Relaxed crystal structures

SnGe4Te5 (Cm), relaxed in r2SCAN+rVV10:
{"group": "Cm", "cell": {"a": 14.19, "b": 4.228, "c": 10.891, "beta": 120.64}, "sites": [["Sn", "2a", 0, 0, 0.992], ["Ge", "2a", 0.2019, 0, 0.7961], ["Ge", "2a", 0.3997, 0, 0.5936], ["Ge", "2a", 0.5996, 0, 0.3953], ["Ge", "2a", 0.8027, 0, 0.2044], ["Te", "2a", 0.0017, 0, 0.4659], ["Te", "2a", 0.2061, 0, 0.2768], ["Te", "2a", 0.3914, 0, 0.0694], ["Te", "2a", 0.6021, 0, 0.8596], ["Te", "2a", 0.7985, 0, 0.6593]]}

SrSn4Te5 (I4), relaxed in r2SCAN+rVV10:
{"group": "I4", "cell": {"a": 10.156, "c": 6.42}, "sites": [["Sr", "2a", 0, 0, 0.005], ["Sn", "8c", 0.1999, 0.3971, 0.0167], ["Te", "2a", 0, 0, 0.5061], ["Te", "8c", 0.3077, 0.1016, -0.0025]]}

Sb4Te5Se (R-3m), relaxed in r2SCAN+rVV10:
{"group": "R-3m", "cell": {"a": 4.241, "c": 61.574}, "sites": [["Se", "3a", 0, 0, 0], ["Sb", "6c", 0, 0, 0.3047], ["Sb", "6c", 0, 0, 0.1991], ["Te", "6c", 0, 0, 0.3898], ["Te", "6c", 0, 0, 0.1064], ["Te", "3b", 0, 0, 0.5]]}

MgSn4Te5 (C2/m), relaxed in r2SCAN+rVV10:
{"group": "C2/m", "cell": {"a": 14.684, "b": 4.435, "c": 10.84, "beta": 119.37}, "sites": [["Mg", "2a", 0, 0, 0], ["Sn", "4i", 0.2001, 0, 0.8027], ["Sn", "4i", 0.3997, 0, 0.6017], ["Te", "2c", 0, 0, 0.5], ["Te", "4i", 0.1956, 0, 0.2887], ["Te", "4i", 0.4083, 0, 0.0941]]}

MgGe4Te5 (I4), relaxed in r2SCAN+rVV10:
{"group": "I4", "cell": {"a": 9.405, "c": 6.01}, "sites": [["Mg", "2a", 0, 0, 0.005], ["Ge", "8c", 0.2016, 0.3977, 0.0242], ["Te", "2a", 0, 0, 0.4961], ["Te", "8c", 0.2987, 0.0983, -0.0139]]}

CaSn4Te5 (P4/nmm), relaxed in r2SCAN+rVV10:
{"group": "P4/nmm", "origin": 2, "cell": {"a": 4.478, "c": 31.768}, "sites": [["Ca", "2c", 0.25, 0.25, 0.0499], ["Sn", "2c", 0.25, 0.25, 0.251], ["Sn", "2c", 0.25, 0.25, 0.4502], ["Sn", "2c", 0.25, 0.25, 0.6494], ["Sn", "2c", 0.25, 0.25, 0.8484], ["Te", "2c", 0.25, 0.25, 0.1506], ["Te", "2c", 0.25, 0.25, 0.3505], ["Te", "2c", 0.25, 0.25, 0.5499], ["Te", "2c", 0.25, 0.25, 0.7493], ["Te", "2c", 0.25, 0.25, 0.9494]]}

CaSn4Te5 (Cmmm), relaxed in r2SCAN+rVV10:
{"group": "Cmmm", "cell": {"a": 4.506, "b": 31.832, "c": 4.455}, "sites": [["Ca", "2a", 0, 0, 0], ["Sn", "4i", 0, 0.1966, 0], ["Sn", "4j", 0, 0.3969, 0.5], ["Te", "2c", 0.5, 0, 0.5], ["Te", "4i", 0, 0.102, 0], ["Te", "4j", 0, 0.3025, 0.5]]}
